Relaxed surfaces of Ta5SiSb2 (I4/mcm)

Miller indices refer to the conventional cell with roughly a = 10.4 Å, c = 5.1 Å. A slab's termination, or an adsorbate's site, needn't be the most stable one. Unless it was free, the lattice is the bulk crystal's, which may come from another functional.

A (100) slab (8 Sb, 4 Si and 20 Ta atoms), relaxed in r2SCAN+rVV10:
32
Lattice="5.1732 0 0 0 10.4342 0 0 0 24.5607" pbc="T T F"
Ta 0 0.74 7.788
Sb 0 3.516 7.76
Sb 2.587 6.918 7.76
Ta 2.587 9.694 7.788
Ta 2.587 2.074 8.83
Ta 0 8.36 8.83
Ta 1.293 5.217 9.688
Ta 3.88 5.217 9.688
Si 1.293 0 9.854
Si 3.88 0 9.854
Ta 0 2.232 10.386
Ta 2.587 8.202 10.386
Sb 2.587 3.388 11.367
Sb 0 7.047 11.367
Ta 2.587 0.716 12.001
Ta 0 9.718 12.001
Ta 0 4.501 12.559
Ta 2.587 5.933 12.559
Sb 0 1.829 13.194
Sb 2.587 8.605 13.194
Ta 2.587 2.985 14.175
Ta 0 7.449 14.175
Si 1.293 5.217 14.707
Si 3.88 5.217 14.707
Ta 1.293 0 14.873
Ta 3.88 0 14.873
Ta 0 3.143 15.731
Ta 2.587 7.291 15.731
Sb 2.587 1.701 16.8
Ta 2.587 4.477 16.772
Ta 0 5.958 16.772
Sb 0 8.734 16.8

A (110) slab (8 Sb, 4 Si and 20 Ta atoms), relaxed in r2SCAN+rVV10 with the first 13 atoms held:
32
Lattice="5.1732 0 0 2.5866 7.3781 0 0 0 28.0584" pbc="T T F"
Si 1.293 0 11.139
Si 3.88 0 11.139
Ta 2.587 2.091 12.19
Ta 2.587 5.287 12.19
Sb 5.173 3.689 12.337
Ta 5.173 1.051 13.23
Ta 5.173 6.327 13.23
Sb 2.587 1.198 14.828
Ta 1.293 3.689 14.828
Ta 3.88 3.689 14.828
Sb 2.587 6.18 14.828
Ta 5.173 1.051 16.426
Ta 5.173 6.327 16.426
Sb 5.173 1.205 7.198
Sb 5.173 6.173 7.198
Ta 3.892 3.689 7.744
Ta 6.455 3.689 7.744
Ta 2.587 1.016 9.014
Ta 2.587 6.362 9.014
Ta 5.173 2.053 10.047
Ta 5.173 5.325 10.047
Sb 2.587 3.689 10.057
Sb 5.173 3.689 17.358
Ta 2.587 2.18 17.606
Ta 2.587 5.198 17.606
Si 1.293 0 18.39
Si 3.88 0 18.39
Ta 5.173 1.97 19.542
Ta 5.173 5.408 19.542
Sb 2.587 3.689 20.206
Ta 2.587 0.763 20.444
Ta 2.587 6.615 20.444

A (211) slab (12 Sb, 6 Si and 30 Ta atoms), relaxed in r2SCAN+rVV10:
48
Lattice="7.8184 0 0 -2.5673 10.3952 0 0 0 24.7965" pbc="T T F"
Sb 2.899 8.162 7.649
Ta 5.992 4.233 7.841
Si -0.069 6.001 8.016
Ta 5.378 7.05 8.022
Ta 0.033 8.66 8.096
Sb 2.105 1.175 8.172
Sb 3.4 5.006 8.449
Ta 4.779 0.162 8.66
Sb 6.855 1.969 9.012
Ta 5.231 9.679 9.035
Ta 0.977 3.984 9.182
Ta 4.11 2.549 9.764
Si -1.185 7.732 10.11
Ta 5.926 5.204 10.222
Ta 1.288 6.788 10.157
Ta 0.245 9.915 10.537
Ta 4.028 7.466 10.74
Ta 5.848 0.251 11.14
Ta 0.93 1.707 11.095
Ta 3.072 4.409 11.381
Si -2.168 9.493 11.591
Sb 0.326 4.594 11.85
Ta 5.956 2.902 12.201
Sb 3.392 1.805 12.415
Sb 1.859 8.59 12.381
Ta -0.705 7.494 12.596
Sb 4.925 5.802 12.947
Si 7.42 0.902 13.206
Ta 2.179 5.986 13.416
Ta 4.321 8.689 13.701
Ta -0.597 10.144 13.656
Ta 1.223 2.929 14.057
Ta 5.006 0.48 14.26
Ta 3.963 3.607 14.64
Ta -0.675 5.191 14.574
Si 6.437 2.663 14.686
Ta 1.141 7.847 15.033
Ta 4.274 6.411 15.614
Ta 0.02 0.716 15.761
Sb -1.603 8.426 15.784
Ta 0.472 10.233 16.136
Sb 1.851 5.39 16.348
Sb 3.146 9.22 16.624
Ta 5.218 1.735 16.701
Ta -0.127 3.345 16.775
Si 5.32 4.394 16.781
Ta -0.741 6.162 16.956
Sb 2.352 2.234 17.148

A (101) slab (12 Sb, 6 Si and 30 Ta atoms), relaxed in r2SCAN+rVV10:
48
Lattice="7.8184 0 0 0.8558 7.7714 0 0 0 28.151" pbc="T T F"
Sb 5.54 2.65 7.628
Sb 0.566 5.096 7.825
Ta 3.833 0.49 8.173
Si 1.335 1.12 8.218
Ta 5.616 5.465 8.163
Ta 2.85 3.301 8.39
Ta 6.682 0.002 8.697
Ta 2.7 6.428 9.158
Ta 7.667 2.795 9.735
Ta 4.795 4.011 10.279
Ta 2.795 1.482 10.532
Sb 5.127 6.823 10.495
Si 0.474 0.354 10.669
Ta 7.741 5.869 10.741
Sb 2.007 4.11 11.008
Ta 5.867 1.19 11.278
Ta 2.81 6.534 12.165
Sb 6.663 3.642 12.438
Ta 0.941 1.887 12.78
Ta 3.944 3.487 12.888
Si 8.206 7.38 12.896
Ta 5.844 6.24 13.162
Sb 3.477 0.782 13.327
Ta 0.958 4.895 13.769
Ta 6.005 1.343 14.382
Sb 3.485 5.456 14.824
Ta 1.974 7.769 14.989
Ta 3.019 2.751 15.263
Si 7.43 6.629 15.255
Ta 6.022 4.351 15.371
Sb 0.3 2.596 15.713
Ta 5.009 7.476 15.986
Ta 1.095 5.048 16.873
Sb 4.955 2.128 17.143
Ta 7.04 0.369 17.41
Si 6.489 5.884 17.482
Ta 4.167 4.756 17.619
Sb 2.691 7.187 17.656
Ta 2.168 2.227 17.872
Ta 7.114 3.443 18.416
Ta 5.119 7.582 18.993
Ta 8.099 6.236 19.454
Ta 4.112 2.937 19.761
Si 5.628 5.118 19.933
Ta 1.347 0.773 19.988
Ta 3.13 5.748 19.978
Sb 6.397 1.142 20.326
Sb 1.423 3.588 20.523

A (411) slab (20 Sb, 10 Si and 50 Ta atoms), relaxed in r2SCAN+rVV10:
80
Lattice="10.7075 0 0 1.3348 11.5695 0 0 0 27.5448" pbc="T T F"
Ta 3.764 8.528 7.958
Sb 2.781 1.794 8.077
Ta 5.223 5.905 8.28
Sb 2.375 6.063 8.397
Ta 5.535 10.775 8.381
Si 6.235 8.192 8.704
Ta 2.735 10.969 8.659
Sb 8.311 11.179 9.133
Ta 5.434 1.824 9.197
Sb 6.647 4.186 9.83
Ta 3.763 3.846 9.853
Ta 10.914 10.951 9.954
Sb 9.79 4.404 10.057
Ta 1.855 8.521 10.146
Si 4.273 9.546 10.178
Ta 0.619 1.797 10.349
Sb 9.693 8.415 10.286
Ta 7.561 6.723 10.36
Ta 4.353 6.934 10.437
Ta 8.245 1.954 10.598
Ta 3.382 0.541 10.659
Ta 1.726 5.086 10.98
Ta 6.696 9.359 11.087
Si 2.421 10.893 11.191
Ta 5.552 2.365 11.9
Ta 10.429 6.353 12.103
Si 9.864 0.658 12.18
Sb 2.549 2.779 12.244
Ta 8.792 11.048 12.223
Ta 7.681 4.559 12.471
Sb 2.381 7.24 12.619
Ta 11.242 9.598 12.599
Ta 10.244 3.216 12.726
Sb 6.003 7.038 12.672
Ta 4.051 9.502 12.69
Ta 4.324 4.869 12.803
Sb 6.02 11.485 13.004
Ta 8.631 7.975 13.07
Si 7.895 1.991 13.22
Ta 1.478 0.539 13.415
Ta 1.731 4.953 14.129
Si 6.022 3.5 14.324
Sb 9.232 5.576 14.541
Ta 6.621 9.086 14.475
Ta 9.593 0.623 14.742
Ta 3.673 2.276 14.819
Ta 4.01 7.463 14.946
Ta 11.201 7.559 14.854
Sb 2.163 9.821 14.925
Sb 9.248 10.023 14.873
Ta 6.236 0.933 15.074
Sb 0.66 2.712 15.3
Ta 6.46 6.013 15.322
Si 4.053 4.834 15.365
Ta 4.823 10.708 15.442
Ta 8.365 3.127 15.645
Si 2.123 6.168 16.354
Ta 8.556 7.702 16.458
Ta 1.483 0.405 16.565
Ta 5.672 3.538 16.947
Ta 10.535 4.951 16.886
Ta 10.899 10.127 17.108
Ta 2.591 3.695 17.195
Ta 7.691 10.338 17.185
Sb 5.559 8.646 17.259
Si 10.978 7.515 17.367
Ta 2.689 8.54 17.399
Sb 4.127 1.087 17.488
Ta 4.338 6.11 17.591
Sb 7.27 1.305 17.715
Ta 10.154 1.646 17.692
Ta 8.482 3.667 18.348
Sb 6.941 5.882 18.412
Si 9.017 8.869 18.84
Ta 1.81 6.092 18.886
Sb 2.169 10.997 19.148
Ta 9.716 6.286 19.164
Ta 10.029 11.156 19.265
Sb 0.428 3.698 19.468
Ta 11.487 8.533 19.587

A (110) slab (16 Sb, 8 Si and 40 Ta atoms), relaxed in r2SCAN+rVV10:
64
Lattice="5.1732 0 0 0 14.7562 0 0 0 29.6562" pbc="T T F"
Sb 2.587 8.533 7.239
Sb 2.587 13.601 7.239
Ta 1.312 11.067 7.773
Ta 3.861 11.067 7.773
Ta 0 8.341 9.093
Ta 0 13.793 9.093
Ta 2.587 0.809 9.199
Ta 2.587 6.569 9.199
Sb 2.587 3.689 9.398
Ta 0 1.976 10.094
Ta 0 5.402 10.094
Ta 2.587 9.442 10.063
Sb 0 11.067 10.097
Ta 2.587 12.693 10.063
Si 1.285 7.413 11.223
Si 3.888 7.413 11.223
Si 1.285 14.722 11.223
Si 3.888 14.722 11.223
Ta 2.587 2.161 12.019
Ta 2.587 5.217 12.019
Sb 0 3.689 12.24
Ta 0 9.458 12.266
Ta 0 12.676 12.266
Sb 2.587 11.067 12.355
Ta 0 1.082 13.239
Ta 0 6.296 13.239
Ta 2.587 8.451 13.279
Ta 2.587 13.683 13.279
Sb 2.587 1.211 14.747
Sb 2.587 6.167 14.747
Ta 1.288 3.689 14.775
Ta 3.885 3.689 14.775
Sb 0 8.589 14.91
Ta 1.299 11.067 14.881
Ta 3.874 11.067 14.881
Sb 0 13.545 14.91
Ta 0 1.073 16.377
Ta 0 6.305 16.377
Ta 2.587 8.46 16.417
Ta 2.587 13.674 16.417
Sb 0 3.689 17.301
Ta 2.587 2.08 17.39
Ta 2.587 5.298 17.39
Sb 2.587 11.067 17.416
Ta 0 9.54 17.637
Ta 0 12.595 17.637
Si 1.302 0.034 18.433
Si 3.872 0.034 18.433
Si 1.302 7.344 18.433
Si 3.872 7.344 18.433
Ta 0 2.064 19.594
Sb 2.587 3.689 19.559
Ta 0 5.315 19.594
Ta 2.587 9.354 19.563
Ta 2.587 12.78 19.563
Sb 0 11.067 20.258
Ta 0 8.187 20.457
Ta 0 13.947 20.457
Ta 2.587 0.963 20.564
Ta 2.587 6.415 20.564
Ta 1.275 3.689 21.883
Ta 3.899 3.689 21.883
Sb 0 1.155 22.417
Sb 0 6.223 22.417
